Relaxed point defects in PbSr3Ga8S16 (Fddd)

Each is one defect in a periodic cell, named by the atoms that it adds and removes. Nearby atoms may have rearranged, and its site needn't be the most stable one. Unless it was free, the lattice is the bulk crystal's, which may come from another functional.

One S vacancy (Ga16Pb2S31Sr6, charge +2), relaxed in r2SCAN:
55
Lattice="0 -10.2917 -6.1257 0 10.2917 -6.1257 10.5009 0 -6.1257" pbc="T T T"
Ga 9.623 -0.243 -16.393
S 10.44 1.609 -15.474
S 10.477 -1.993 -15.391
S 7.116 -0.045 -15.391
Ga 5.36 1.12 -14.266
Ga 10.431 -6.216 -14.237
Sr 7.92 -2.62 -13.715
S 6.994 5.121 -12.297
S 6.975 -5.131 -12.25
S 5.296 -1.941 -12.164
S 8.815 -0.007 -12.22
S 10.487 -6.773 -12.067
S 5.373 1.598 -12.075
Ga 5.257 -4.036 -11.199
Sr 7.989 2.63 -10.786
Sr 7.815 -7.593 -10.744
Ga 5.375 -0.239 -10.715
Ga 5.328 5.43 -10.734
Pb 2.802 2.785 -10.628
Ga 10.455 6.202 -10.278
S 5.297 3.56 -9.379
S 1.666 -5.153 -9.174
S 8.822 -5.151 -9.163
S 3.697 0.027 -9.21
S 1.747 5.139 -9.234
S 8.722 5.155 -9.21
S 5.349 7.088 -9.24
S 5.259 -7.116 -9.123
S 7.128 0.066 -9.092
S 5.237 -3.577 -8.995
Ga 9.556 0.24 -8.169
Sr 2.616 -2.55 -7.688
Ga 0.05 4.893 -7.67
Sr 2.739 7.637 -7.742
Ga 5.243 -5.438 -7.643
Pb 7.829 -2.812 -7.644
Ga 5.333 0.261 -7.616
Ga 5.251 4.037 -7.163
Ga 0.022 1.131 -7.136
S 5.255 -1.617 -6.309
S 0.05 6.765 -6.328
S 1.757 -0.002 -6.15
S 5.242 1.964 -6.172
S 0.093 3.219 -6.193
S 3.576 -5.139 -6.076
S 0.044 -3.224 -6.074
S 8.619 0.02 -6.132
S 3.537 5.151 -6.13
Ga 0.048 -1.146 -5.118
Ga 0.001 -4.912 -4.608
Sr 2.651 2.551 -4.574
Ga 5.325 -1.152 -4.124
S 3.658 -0.027 -3.002
S 0.003 1.984 -2.998
S 0.013 -1.591 -2.895

One S vacancy (Ga16Pb2S31Sr6, charge -2), loosely relaxed in r2SCAN:
55
Lattice="0 -10.2917 -6.1257 0 10.2917 -6.1257 10.5009 0 -6.1257" pbc="T T T"
S 10.272 1.644 -15.379
S 10.444 -1.915 -15.295
S 6.971 -0.049 -15.33
Ga 10.432 -6.24 -14.336
Ga 5.274 1.073 -14.271
Sr 7.875 -2.569 -13.736
Ga 10.413 1.186 -13.243
S 10.473 3.28 -12.269
S 6.944 5.132 -12.256
S 6.954 -5.169 -12.216
S 5.214 -1.994 -12.171
S 10.362 -6.696 -12.118
S 10.48 -3.172 -12.115
S 8.751 -0.003 -12.142
S 5.247 1.497 -12.073
Pb 2.147 1.715 -11.693
Ga 5.218 -4.083 -11.183
Sr 7.846 -7.779 -10.715
Ga 5.254 -0.323 -10.654
Ga 0.359 -0.21 -10.697
Sr 7.847 2.626 -10.729
Ga 5.214 5.317 -10.737
S 5.26 3.497 -9.356
S 5.27 7.047 -9.257
S 1.702 -5.116 -9.158
S 8.788 -5.088 -9.161
S 3.546 -0.086 -9.163
S 6.968 0.027 -9.154
S 10.371 2.04 -9.242
S 1.721 5.138 -9.188
S 8.74 5.234 -9.225
S 5.218 -7.121 -9.091
S 5.221 -3.561 -9.017
Ga 5.227 0.235 -7.651
Ga 0.01 4.921 -7.682
Sr 2.675 7.614 -7.748
Ga 5.233 -5.377 -7.625
Sr 2.582 -2.582 -7.63
Pb 8.182 -2.216 -7.566
Ga 5.262 3.998 -7.19
S 5.263 -1.613 -6.291
S 0.101 6.788 -6.271
S 9.012 0.066 -6.16
S 5.215 1.93 -6.168
S 3.522 5.101 -6.153
S 3.52 -5.127 -6.126
S 1.68 0.056 -6.138
Ga 0.016 -1.078 -5.024
Sr 2.566 2.589 -4.565
Ga 0.014 -4.898 -4.536
Ga 5.247 -1.157 -4.1
Ga 0 6.351 -4.059
S 3.528 -0.036 -3.03
S 0.157 -1.439 -2.816
Ga 0.454 0.535 -1.423

One S vacancy (Ga16Pb2S31Sr6, charge +1, atomic moments summing to 0.6 μB), relaxed in r2SCAN:
55
Lattice="0 -10.2917 -6.1257 0 10.2917 -6.1257 10.5009 0 -6.1257" pbc="T T T"
Ga 9.532 -0.333 -16.309
S 10.472 1.562 -15.477
S 7.07 0.003 -15.3
Ga 10.468 -6.247 -14.259
Ga 5.28 1.12 -14.225
Sr 7.936 -2.616 -13.736
S 6.996 5.129 -12.308
S 6.981 -5.119 -12.228
S 5.235 -1.94 -12.211
S 8.826 -0.006 -12.228
S 10.49 -6.78 -12.075
S 5.26 1.638 -12.046
Ga 5.246 -4.012 -11.208
Sr 7.978 2.617 -10.788
Ga 5.329 5.435 -10.75
Sr 7.842 -7.653 -10.737
Ga 10.491 -4.92 -10.732
Ga 5.302 -0.244 -10.729
Pb 2.761 2.736 -10.571
Ga 10.5 6.215 -10.246
S 5.299 3.576 -9.372
S 5.355 7.102 -9.26
S 1.712 -5.169 -9.167
S 8.815 -5.155 -9.163
S 0.098 -2.026 -9.21
S 3.638 0.038 -9.182
S 7.08 0.016 -9.182
S 1.736 5.147 -9.23
S 8.752 5.145 -9.212
S 5.253 -7.113 -9.124
S 5.249 -3.553 -9.002
Ga 9.523 0.289 -8.216
Sr 2.713 7.644 -7.769
Ga 5.242 -5.424 -7.659
Sr 2.642 -2.563 -7.654
Ga 5.343 0.259 -7.653
Ga 0.038 4.897 -7.668
Pb 7.878 -2.729 -7.614
Ga 5.272 4.047 -7.158
Ga 0.038 1.135 -7.146
S 5.281 -1.596 -6.301
S 0.058 6.76 -6.311
S 5.274 1.962 -6.194
S 0.089 3.222 -6.193
S 3.579 -5.139 -6.081
S 0.038 -3.235 -6.073
S 1.762 -0.005 -6.145
S 8.703 -0.015 -6.14
S 3.541 5.15 -6.142
Ga 0.056 -1.153 -5.116
Sr 2.672 2.556 -4.594
Ga 5.33 -1.106 -4.109
S 0.08 1.996 -3.054
S 3.597 -0.03 -3.035
S 0.032 -1.578 -2.904

One S vacancy (Ga16Pb2S31Sr6, charge -1, atomic moments summing to 0.6 μB), relaxed in r2SCAN:
55
Lattice="0 -10.2917 -6.1257 0 10.2917 -6.1257 10.5009 0 -6.1257" pbc="T T T"
S 10.358 1.631 -15.437
S 10.465 -1.93 -15.331
S 6.962 -0.025 -15.325
Ga 10.474 -6.238 -14.319
Ga 5.254 1.091 -14.27
Sr 7.878 -2.571 -13.754
Ga 10.477 1.161 -13.25
S 6.96 5.13 -12.275
S 6.96 -5.158 -12.233
S 5.221 -1.985 -12.201
S 8.782 0.017 -12.179
S 10.387 -6.687 -12.101
S 10.483 -3.147 -12.107
S 5.209 1.542 -12.074
Ga 5.227 -4.066 -11.197
Pb 2.193 1.938 -11.203
Ga 5.23 5.321 -10.758
Sr 7.816 -7.745 -10.73
Ga 5.254 -0.305 -10.706
Ga 0.113 -0.24 -10.742
Sr 7.884 2.607 -10.706
S 5.26 3.504 -9.372
S 5.287 7.056 -9.291
S 1.721 -5.113 -9.173
S 8.792 -5.096 -9.153
S 3.513 -0.087 -9.226
S 6.945 0.007 -9.177
S 1.722 5.107 -9.203
S 8.765 5.202 -9.219
S 5.225 -7.113 -9.114
S 10.469 2 -9.138
S 5.241 -3.55 -9.022
Sr 2.692 7.601 -7.786
Ga 5.208 0.247 -7.682
Ga 0.023 4.92 -7.676
Ga 5.244 -5.384 -7.645
Sr 2.588 -2.6 -7.624
Pb 8.082 -2.364 -7.636
Ga 5.259 4.019 -7.205
S 5.241 -1.598 -6.312
S 0.088 6.786 -6.288
S 8.886 0.04 -6.155
S 5.209 1.939 -6.203
S 0.001 3.253 -6.162
S 3.526 5.117 -6.156
S 3.526 -5.174 -6.139
S 1.716 0.041 -6.134
Ga 0.028 -1.057 -4.995
Sr 2.597 2.588 -4.574
Ga 0.009 -4.874 -4.541
Ga 5.244 -1.138 -4.113
Ga 0.006 6.314 -4.086
S 3.521 -0.027 -3.03
S 0.132 -1.451 -2.787
Ga 0.408 0.479 -1.284

One Ga vacancy (Ga15Pb2S32Sr6, charge -3), relaxed in r2SCAN:
55
Lattice="0 -10.2917 -6.1257 0 10.2917 -6.1257 10.5009 0 -6.1257" pbc="T T T"
S 10.399 1.541 -15.469
S 10.49 -1.918 -15.358
S 6.98 -0.02 -15.327
Ga 5.251 1.089 -14.286
Sr 8.014 -2.567 -13.858
Ga 10.499 4.905 -13.754
S 1.894 0.091 -12.407
S 6.944 5.124 -12.269
S 6.987 -5.161 -12.223
S 5.308 -1.978 -12.228
S 8.8 0.019 -12.223
S 10.444 -6.709 -12.071
S 10.474 -3.201 -12.092
S 5.3 1.583 -12.102
Ga 5.26 -4.045 -11.211
Ga 5.25 -0.268 -10.766
Ga 5.223 5.356 -10.752
Sr 7.931 -7.83 -10.721
Pb 2.199 2.157 -10.677
Sr 7.927 2.583 -10.714
Ga 10.489 -4.9 -10.618
S 5.281 3.528 -9.367
S 5.288 7.083 -9.287
S 1.731 -5.189 -9.177
S 3.551 -0.073 -9.222
S 6.944 0.007 -9.246
S 8.775 5.11 -9.197
S 5.248 -7.102 -9.128
S 8.774 -5.174 -9.129
S 1.711 5.185 -9.144
S 5.192 -3.546 -9.036
Ga 0.003 -6.287 -8.167
Sr 2.466 -2.581 -7.727
Ga 5.264 0.26 -7.705
Ga 5.227 -5.376 -7.65
Sr 2.63 7.791 -7.624
Pb 8.045 -2.289 -7.535
Ga 0.009 1.167 -7.202
Ga 5.282 4.036 -7.192
S 5.234 -1.599 -6.352
S 8.628 0.088 -6.316
S 0.028 6.742 -6.253
S 5.201 1.948 -6.214
S 3.547 5.143 -6.162
S 3.523 -5.118 -6.135
S 1.716 0.015 -6.132
S 0.039 3.22 -6.126
Ga 0.004 -1.085 -5.047
Sr 2.615 2.572 -4.57
Ga 5.288 -1.129 -4.155
Ga -0.001 6.382 -3.992
S 3.565 -0.023 -3.137
S 0.025 1.928 -2.966
S 0.044 -1.53 -2.846
Ga 0.021 0.311 -1.322

One Ga vacancy (Ga15Pb2S32Sr6, charge -2, atomic moments summing to 0.7 μB), loosely relaxed in r2SCAN:
55
Lattice="0 -10.2917 -6.1257 0 10.2917 -6.1257 10.5009 0 -6.1257" pbc="T T T"
S 10.434 1.071 -15.538
S 6.967 -0.018 -15.296
S 10.485 -1.828 -15.218
Ga 5.229 1.102 -14.275
Sr 7.897 -2.559 -13.77
S 1.871 0.072 -12.418
S 6.957 5.14 -12.264
S 6.982 -5.164 -12.212
S 5.28 -1.975 -12.21
S 8.787 0.012 -12.195
S 10.449 -6.722 -12.075
S 10.469 -3.196 -12.119
S 5.271 1.594 -12.086
Ga 5.251 -4.05 -11.197
Ga 5.256 -0.264 -10.756
Sr 7.901 -7.861 -10.749
Pb 2.264 2.094 -10.736
Sr 7.93 2.611 -10.725
Ga 5.233 5.359 -10.747
Ga 10.496 -4.907 -10.649
Ga 10.499 6.455 -10.159
S 5.298 3.535 -9.361
S 5.272 7.091 -9.287
S 8.788 -5.234 -9.155
S 1.707 -5.084 -9.182
S 3.556 -0.084 -9.212
S 6.95 0.027 -9.243
S 1.715 5.185 -9.166
S 8.795 5.211 -9.201
S 5.243 -7.097 -9.125
S 5.217 -3.542 -9.023
Ga 0.001 -6.233 -8.163
Ga 5.272 0.28 -7.701
Ga 0.007 4.942 -7.652
Sr 2.646 7.792 -7.655
Ga 5.244 -5.378 -7.644
Sr 2.577 -2.578 -7.627
Pb 8 -2.266 -7.571
Ga 0.009 1.084 -7.199
Ga 5.275 4.043 -7.189
S 5.262 -1.581 -6.343
S 8.631 0.089 -6.32
S 0.029 6.784 -6.268
S 5.198 1.957 -6.207
S 0.042 3.178 -6.244
S 3.539 5.151 -6.159
S 3.533 -5.144 -6.127
S 1.724 0.004 -6.097
Ga 0.001 -1.097 -5.037
Sr 2.613 2.594 -4.579
Ga 5.281 -1.115 -4.142
S 3.554 -0.006 -3.14
S 0.026 1.983 -2.975
S 0.04 -1.521 -2.842
Ga 0.007 0.333 -1.356

One Pb vacancy (Ga16PbS32Sr6, charge -2), relaxed in r2SCAN:
55
Lattice="0 -10.2917 -6.1257 0 10.2917 -6.1257 10.5009 0 -6.1257" pbc="T T T"
S 10.438 1.61 -15.498
S 10.485 -1.937 -15.393
S 6.974 -0.012 -15.342
Ga 10.481 -6.257 -14.236
Ga 5.274 1.107 -14.237
Sr 7.876 -2.574 -13.789
Ga 10.481 1.106 -13.337
S 1.73 -0.051 -12.263
S 6.952 5.143 -12.271
S 6.974 -5.136 -12.237
S 10.486 -3.214 -12.182
S 5.269 -1.938 -12.188
S 8.782 -0.016 -12.234
S 10.438 -6.761 -12.076
S 5.311 1.612 -12.076
Ga 5.254 -4.021 -11.221
Sr 7.855 -7.72 -10.726
Ga 0.049 -0.209 -10.743
Ga 5.204 -0.209 -10.711
Sr 7.903 2.571 -10.723
Ga 5.203 5.352 -10.738
S 5.311 3.532 -9.373
S 5.267 7.08 -9.262
S 1.708 -5.151 -9.176
S 8.796 -5.148 -9.176
S 3.525 -0.048 -9.188
S 6.953 0 -9.181
S 1.729 5.193 -9.189
S 8.781 5.157 -9.211
S 5.237 -7.103 -9.117
S 5.255 -3.564 -9.023
Sr 2.622 -2.574 -7.663
Pb 7.883 -2.578 -7.661
Ga 5.214 0.25 -7.699
Ga 0.041 4.893 -7.7
Sr 2.632 7.717 -7.662
Ga 5.212 -5.4 -7.625
Ga 5.272 4.036 -7.211
S 5.256 -1.586 -6.3
S 0.001 6.727 -6.298
S 5.236 1.953 -6.208
S 0.016 3.19 -6.213
S 3.525 -5.099 -6.135
S 1.708 0.001 -6.148
S 8.797 -0.004 -6.143
S 3.544 5.142 -6.145
Ga 0.001 -1.13 -5.095
Ga 0.046 -4.942 -4.581
Sr 2.626 2.571 -4.6
Ga 5.253 -1.128 -4.102
Ga 0 6.27 -4.102
S 3.544 0.002 -3.05
S 0.018 1.951 -2.985
S 0.001 -1.585 -2.899
Ga 0.038 0.248 -1.497

One Pb vacancy (Ga16PbS32Sr6, charge -1, atomic moments summing to 0.7 μB), relaxed in r2SCAN:
55
Lattice="0 -10.2917 -6.1257 0 10.2917 -6.1257 10.5009 0 -6.1257" pbc="T T T"
S 10.432 1.604 -15.498
S 10.489 -1.937 -15.392
S 6.969 -0.009 -15.341
Ga 10.49 -6.256 -14.245
Ga 5.263 1.109 -14.248
Sr 7.877 -2.574 -13.788
Ga 10.49 1.106 -13.328
S 1.73 -0.04 -12.26
S 6.946 5.145 -12.27
S 6.969 -5.137 -12.238
S 10.488 -3.214 -12.181
S 5.263 -1.94 -12.189
S 8.786 -0.013 -12.233
S 10.432 -6.756 -12.075
S 5.324 1.605 -12.076
Ga 5.247 -4.026 -11.218
Sr 7.836 -7.719 -10.726
Ga 0.05 -0.22 -10.741
Ga 5.206 -0.222 -10.714
Sr 7.925 2.573 -10.723
Ga 5.205 5.364 -10.737
S 5.322 3.538 -9.374
S 5.263 7.081 -9.261
S 1.714 -5.149 -9.175
S 8.802 -5.148 -9.178
S 3.528 -0.04 -9.191
S 6.946 -0.002 -9.184
S 1.729 5.181 -9.192
S 8.785 5.156 -9.212
S 5.233 -7.101 -9.12
S 5.245 -3.558 -9.018
Sr 2.608 -2.576 -7.662
Pb 7.883 -2.577 -7.66
Ga 5.218 0.255 -7.69
Ga 0.037 4.888 -7.693
Sr 2.641 7.715 -7.662
Ga 5.215 -5.404 -7.635
Ga 5.262 4.037 -7.202
S 5.244 -1.59 -6.305
S 0.011 6.732 -6.304
S 5.232 1.952 -6.206
S 0.021 3.191 -6.21
S 3.526 -5.11 -6.131
S 1.713 -0.003 -6.149
S 8.804 -0.004 -6.14
S 3.537 5.143 -6.147
Ga 0.006 -1.127 -5.09
Ga 0.045 -4.931 -4.582
Sr 2.626 2.57 -4.599
Ga 5.247 -1.124 -4.105
Ga 0.006 6.267 -4.105
S 3.538 -0.001 -3.048
S 0.022 1.951 -2.986
S 0.012 -1.591 -2.892
Ga 0.035 0.253 -1.505

One interstitial S atom (Ga16Pb2S33Sr6, charge -2), loosely relaxed in r2SCAN:
57
Lattice="0 -10.2917 -6.1257 0 10.2917 -6.1257 10.5009 0 -6.1257" pbc="T T T"
Ga 10.494 -0.279 -16.892
S 7.053 -0.192 -15.527
S 10.477 -1.973 -15.411
Ga 10.496 -6.26 -14.285
Ga 5.791 1.273 -14.216
Sr 7.874 -2.593 -13.788
S 7.872 2.393 -13.788
Ga 9.952 1.275 -13.366
S 1.729 -0.017 -12.257
S 6.977 -5.154 -12.229
S 5.267 -1.972 -12.17
S 6.897 5.28 -12.238
S 10.479 -6.74 -12.089
S 8.7 -0.194 -12.051
S 5.136 1.553 -12.014
Ga 5.248 -4.051 -11.195
Sr 7.862 2.608 -10.884
Ga 5.254 -0.279 -10.686
Pb 2.622 2.476 -10.725
Ga 5.182 5.415 -10.729
Sr 7.891 -7.682 -10.567
S 0.109 1.553 -9.438
S 5.262 3.553 -9.365
S 5.078 -7.052 -9.154
S 1.715 -5.153 -9.196
S 8.85 -5.013 -9.214
S 3.524 -0.015 -9.192
S 1.753 5.144 -9.2
S 8.774 5.138 -9.224
S 5.202 7.069 -9.228
S 6.943 0.004 -9.14
S 10.497 1.95 -9.14
S 5.216 -3.521 -9.012
Ga 5.232 -5.388 -7.655
Pb 7.88 -2.513 -7.663
Ga 0.022 4.901 -7.676
Sr 2.693 7.764 -7.678
Sr 2.551 -2.526 -7.649
Ga 5.219 0.255 -7.648
Ga 5.253 4.031 -7.167
S 5.169 -1.611 -6.313
S 1.567 0.064 -6.261
S 0.039 6.766 -6.316
S 8.806 0.004 -6.187
S 5.259 1.953 -6.18
S 0.175 3.237 -6.178
S 3.501 -5.148 -6.128
S 0.047 -3.226 -6.092
S 3.533 5.139 -6.13
Ga 0.069 -1.134 -5.101
Ga 0.065 -4.88 -4.595
Sr 2.627 2.438 -4.601
Ga 5.185 -1.133 -4.1
Ga 0.001 6.24 -4.134
S 0.09 -1.612 -2.89
S 3.682 0.062 -2.941
Ga 0.034 0.252 -1.549

One interstitial S atom (Ga16Pb2S33Sr6, charge -1, atomic moments summing to 0.7 μB), relaxed in r2SCAN:
57
Lattice="0 -10.2917 -6.1257 0 10.2917 -6.1257 10.5009 0 -6.1257" pbc="T T T"
S 10.471 -1.961 -15.394
S 6.999 -0.091 -15.42
Ga 10.487 -6.258 -14.282
Ga 5.478 1.233 -14.257
Sr 7.874 -2.598 -13.789
S 7.875 2.348 -13.789
Ga 10.271 1.233 -13.322
S 1.727 -0.016 -12.257
S 6.918 5.198 -12.289
S 6.98 -5.15 -12.226
S 5.275 -1.961 -12.19
S 8.754 -0.094 -12.157
S 10.471 -6.746 -12.085
S 5.139 1.568 -12.025
Ga 5.249 -4.04 -11.209
Ga 0.005 -0.281 -10.757
Sr 7.884 2.577 -10.837
Ga 5.243 -0.283 -10.695
Pb 2.622 2.495 -10.727
Ga 5.219 5.393 -10.739
Sr 7.871 -7.715 -10.616
S 0.108 1.569 -9.426
S 5.272 3.547 -9.368
S 5.248 7.079 -9.258
S 5.068 -7.038 -9.172
S 1.711 -5.147 -9.182
S 8.827 -5.097 -9.163
S 3.525 -0.015 -9.193
S 6.95 -0.007 -9.167
S 8.771 5.141 -9.228
S 1.743 5.157 -9.214
S 5.215 -3.516 -9.021
Ga 5.198 -5.375 -7.668
Pb 7.878 -2.533 -7.663
Ga 5.233 0.262 -7.667
Ga 0.052 4.915 -7.664
Sr 2.688 7.74 -7.677
Sr 2.557 -2.551 -7.649
Ga 5.262 4.034 -7.17
S 5.203 -1.599 -6.316
S 0.038 6.772 -6.307
S 1.64 0.04 -6.208
S 8.798 -0.008 -6.16
S 5.251 1.952 -6.19
S 0.185 3.253 -6.16
S 3.509 -5.134 -6.116
S 0 -3.215 -6.063
S 3.536 5.147 -6.144
Ga 0.049 -1.125 -5.088
Ga 0.027 -4.901 -4.585
Sr 2.627 2.499 -4.6
Ga 5.204 -1.124 -4.112
Ga 0.001 6.251 -4.12
S 3.61 0.039 -2.994
S 0.002 1.95 -3.005
S 0.055 -1.599 -2.886
Ga 0.018 0.259 -1.531

One interstitial Sr atom (Ga16Pb2S32Sr7, charge +2), relaxed in r2SCAN:
57
Lattice="0 -10.2917 -6.1257 0 10.2917 -6.1257 10.5009 0 -6.1257" pbc="T T T"
S 10.478 1.63 -15.484
S 10.371 -1.951 -15.43
S 6.928 -0.065 -15.335
Ga 5.228 1.108 -14.241
Sr 7.875 -2.572 -13.47
S 6.946 5.129 -12.266
S 6.948 -5.177 -12.215
S 5.218 -1.978 -12.172
S 1.739 0.009 -12.24
S 8.806 0.03 -12.212
S 10.478 -6.736 -12.059
S 5.268 1.59 -12.057
Ga 5.204 -4.076 -11.217
Sr 7.878 7.716 -11.034
Sr 7.828 -7.734 -10.715
Ga 5.196 -0.266 -10.721
Ga 0.053 -0.189 -10.726
Pb 2.62 2.575 -10.711
Sr 7.928 2.59 -10.716
Ga 5.201 5.333 -10.721
S 5.269 3.512 -9.357
S 5.383 7.098 -9.299
S 8.805 -5.128 -9.211
S 3.52 -0.008 -9.19
S 6.943 -0.017 -9.216
S 1.735 5.155 -9.194
S 8.827 5.213 -9.207
S 5.247 -7.119 -9.116
S 1.797 -5.164 -9.115
S 5.218 -3.571 -9.019
Pb 7.878 -2.566 -8.299
Ga 0.023 -6.254 -8.116
Ga 5.236 0.248 -7.677
Ga 0.017 4.898 -7.681
Ga 5.217 -5.424 -7.642
Sr 2.586 -2.549 -7.642
Sr 2.663 7.694 -7.641
Ga 0.014 1.143 -7.166
Ga 5.236 4.003 -7.165
S 5.251 -1.603 -6.282
S 0.008 6.746 -6.28
S 1.75 0.026 -6.158
S 5.245 1.923 -6.187
S 0.009 3.224 -6.194
S 3.501 5.12 -6.153
S 3.519 -5.153 -6.111
S 8.805 0.013 -6.14
S 0.032 -3.171 -6.041
Ga 0.051 -1.071 -5.092
Ga 0.049 -4.882 -4.591
Sr 2.627 2.571 -4.606
Ga 5.093 -1.056 -4.094
Ga 0.163 6.201 -4.093
S 3.457 0.015 -2.989
S 0.007 1.972 -2.985
S 0.039 -1.576 -2.895
Ga 0.038 0.275 -1.515

One interstitial Sr atom (Ga16Pb2S32Sr7, charge +1, atomic moments summing to 0.4 μB), relaxed in r2SCAN:
57
Lattice="0 -10.2917 -6.1257 0 10.2917 -6.1257 10.5009 0 -6.1257" pbc="T T T"
S 10.305 -1.963 -15.454
S 10.491 1.613 -15.445
S 6.931 -0.04 -15.328
Ga 5.235 1.12 -14.242
Sr 7.876 -2.572 -13.512
S 6.913 5.043 -12.258
S 6.935 -5.156 -12.174
S 1.762 0.001 -12.206
S 8.82 0.01 -12.172
S 10.491 -6.753 -12.059
S 5.229 -1.949 -12.136
S 5.256 1.609 -12.057
Sr 7.878 7.719 -11.455
Ga 5.183 -4.049 -11.184
Sr 7.836 -7.735 -10.697
Ga 0.05 -0.182 -10.714
Ga 5.201 -0.222 -10.686
Pb 2.621 2.573 -10.686
Sr 7.918 2.589 -10.697
Ga 5.205 5.329 -10.71
S 5.259 3.531 -9.32
S 5.445 7.11 -9.322
S 8.859 -5.293 -9.157
S 3.488 0 -9.178
S 6.892 0.143 -9.161
S 1.769 5.146 -9.183
S 8.822 5.187 -9.201
S 5.225 -7.105 -9.109
S 1.783 -5.165 -9.098
S 5.102 -3.574 -8.992
Pb 7.878 -2.574 -8.941
Ga 0.017 -6.267 -8.117
Ga 5.181 -5.419 -7.625
Sr 2.535 -2.553 -7.633
Ga 5.188 0.282 -7.645
Ga 0.068 4.864 -7.649
Sr 2.712 7.697 -7.633
Ga 0.02 1.127 -7.127
Ga 5.231 4.019 -7.126
S 5.174 -1.574 -6.274
S 0.083 6.718 -6.273
S 3.495 -5.146 -6.077
S 1.759 0.009 -6.143
S 8.838 0.101 -6.13
S 5.214 1.945 -6.141
S 0.042 3.203 -6.146
S 3.491 5.136 -6.139
S 0.02 -3.198 -6.004
Ga 0.07 -1.097 -5.056
Ga 0.048 -4.926 -4.558
Sr 2.628 2.571 -4.579
Ga 5.11 -1.051 -4.089
Ga 0.142 6.196 -4.089
S 3.469 0.017 -2.97
S 0.029 1.957 -2.979
S 0.153 -1.572 -2.866
Ga 0.07 0.272 -1.497

One interstitial Ga atom (Ga17Pb2S32Sr6, charge +3), loosely relaxed in r2SCAN:
57
Lattice="0 -10.2917 -6.1257 0 10.2917 -6.1257 10.5009 0 -6.1257" pbc="T T T"
S 10.423 1.533 -15.583
S 10.466 -1.98 -15.388
S 7.063 -0.092 -15.376
Ga 5.445 0.907 -14.13
Sr 7.876 -2.677 -13.788
Ga 7.871 3.894 -13.786
Ga 10.303 0.917 -13.442
S 9.779 3.19 -12.693
S 6.945 5.355 -12.26
S 6.929 -5.201 -12.242
S 10.495 -3.219 -12.185
S 5.282 -1.978 -12.198
S 8.69 -0.093 -12.2
S 1.76 -0.048 -12.247
S 5.325 1.535 -11.992
Ga 5.201 -4.069 -11.252
Ga 10.483 -1.123 -11.203
Sr 7.882 -7.851 -11.034
Ga 0.008 -0.343 -10.788
Ga 5.239 -0.344 -10.666
Pb 2.62 2.332 -10.725
Ga 5.087 5.329 -10.639
Sr 7.877 2.434 -10.414
S 5.225 3.481 -9.354
S 5.257 7.071 -9.261
S 1.782 -5.199 -9.181
S 8.8 -4.943 -9.195
S 3.493 -0.047 -9.203
S 1.769 5.085 -9.216
S 8.823 5.089 -9.212
S 5.163 -3.512 -9.068
S 6.905 -0.042 -9.094
S 5.969 -7.105 -8.761
Ga 0.052 -6.292 -8.168
Sr 2.527 -2.553 -7.664
Pb 7.879 -2.33 -7.664
Ga 0.107 5.087 -7.71
Sr 2.718 7.737 -7.663
Ga 5.138 -5.208 -7.622
Ga 5.146 0.235 -7.627
Ga 5.198 4.003 -7.162
S 5.186 -1.629 -6.304
S 0.088 6.781 -6.262
S 8.841 -0.039 -6.233
S 1.606 0.112 -6.184
S 5.174 1.931 -6.156
S 3.481 -5.204 -6.111
S 3.466 5.093 -6.148
S 0.021 -6.81 -5.977
Ga 0.164 -4.965 -4.69
Sr 2.63 2.513 -4.598
Ga 5.271 -1.127 -4.121
Ga 0.047 6.221 -4.08
S 3.643 0.106 -3.016
S 0.083 1.926 -3.043
S 0.071 -1.629 -2.897
Ga 0.105 0.233 -1.569

One interstitial Ga atom (Ga17Pb2S32Sr6, charge +2, atomic moments summing to 0.6 μB), loosely relaxed in r2SCAN:
57
Lattice="0 -10.2917 -6.1257 0 10.2917 -6.1257 10.5009 0 -6.1257" pbc="T T T"
S 10.443 1.563 -15.537
S 10.466 -1.973 -15.383
S 7.001 -0.028 -15.36
Ga 5.32 1.03 -14.221
Sr 7.875 -2.617 -13.788
Ga 7.874 3.514 -13.791
Ga 10.428 1.029 -13.357
S 10.186 3.208 -12.469
S 6.944 5.19 -12.307
S 6.949 -5.18 -12.244
S 10.46 -3.224 -12.17
S 5.281 -1.975 -12.202
S 1.743 -0.03 -12.231
S 8.751 -0.03 -12.216
S 5.302 1.564 -12.039
Ga 5.225 -4.056 -11.229
Ga 10.493 -1.123 -11.202
Sr 7.856 -7.829 -10.96
Ga 0 -0.31 -10.756
Ga 5.247 -0.312 -10.701
Pb 2.619 2.405 -10.725
Ga 5.151 5.332 -10.68
Sr 7.898 2.462 -10.489
S 5.242 3.495 -9.358
S 5.292 7.069 -9.279
S 1.758 -5.176 -9.182
S 3.511 -0.03 -9.22
S 1.761 5.123 -9.224
S 8.805 5.112 -9.207
S 8.803 -5.098 -9.147
S 6.928 -0.043 -9.132
S 5.558 -7.084 -8.991
S 5.186 -3.506 -9.044
Ga 0.031 -6.273 -8.161
Ga 5.126 -5.277 -7.657
Sr 2.538 -2.559 -7.659
Pb 7.878 -2.4 -7.664
Ga 5.178 0.233 -7.656
Ga 0.122 5.015 -7.673
Sr 2.708 7.731 -7.668
Ga 5.22 4.019 -7.166
S 5.213 -1.626 -6.313
S 0.068 6.785 -6.282
S 1.679 0.043 -6.152
S 8.819 -0.041 -6.197
S 5.186 1.931 -6.189
S 3.49 -5.167 -6.103
S 3.493 5.117 -6.144
S 0.001 -6.795 -5.969
Ga 0.097 -4.96 -4.644
Sr 2.629 2.544 -4.599
Ga 5.259 -1.123 -4.123
Ga 0.027 6.235 -4.098
S 3.57 0.04 -3.049
S 0.07 1.929 -3.007
S 0.043 -1.627 -2.888
Ga 0.074 0.23 -1.542
